Relaxed structures from a DFT study of the gas-phase ligand exchange AlCl3 + SiH3N(CH3)2 → Al(N(CH3)2)Cl2 + SiH3Cl

They can include metastable forms and fragments. Learned potentials proposed many of the starting structures.

A free molecule (2 C, 9 H, 1 N and 1 Si atoms, singlet), relaxed in ωB97X-D3(BJ):
13
pbc="F F F"
C 1.045 -0.291 1.003
H 1.97 0.314 0.997
H 0.62 -0.242 2.017
H 1.332 -1.343 0.803
N 0.097 0.223 0.033
C 0.604 0.242 -1.327
H 0.857 -0.77 -1.702
H -0.143 0.679 -2.008
H 1.517 0.86 -1.39
Si -1.592 0.099 0.325
H -1.848 0.48 1.739
H -2.166 -1.268 0.122
H -2.294 1.017 -0.611

The reactants' complex (1 Al, 2 C, 3 Cl, 9 H, 1 N and 1 Si atoms, singlet), relaxed in ωB97X-D3(BJ):
17
pbc="F F F"
Al 1.793 0.025 -0.556
Cl 1.682 0.069 -2.666
Cl 2.669 1.744 0.307
Cl 2.434 -1.832 0.237
C -0.795 1.19 -0.641
H -1.809 1.314 -0.232
H -0.228 2.122 -0.504
H -0.854 0.971 -1.715
N -0.09 0.079 0.059
C -0.127 0.306 1.531
H 0.489 -0.452 2.033
H 0.281 1.3 1.756
H -1.163 0.243 1.902
Si -0.898 -1.499 -0.316
H -0.558 -2.458 0.75
H -2.351 -1.194 -0.285
H -0.474 -1.928 -1.66
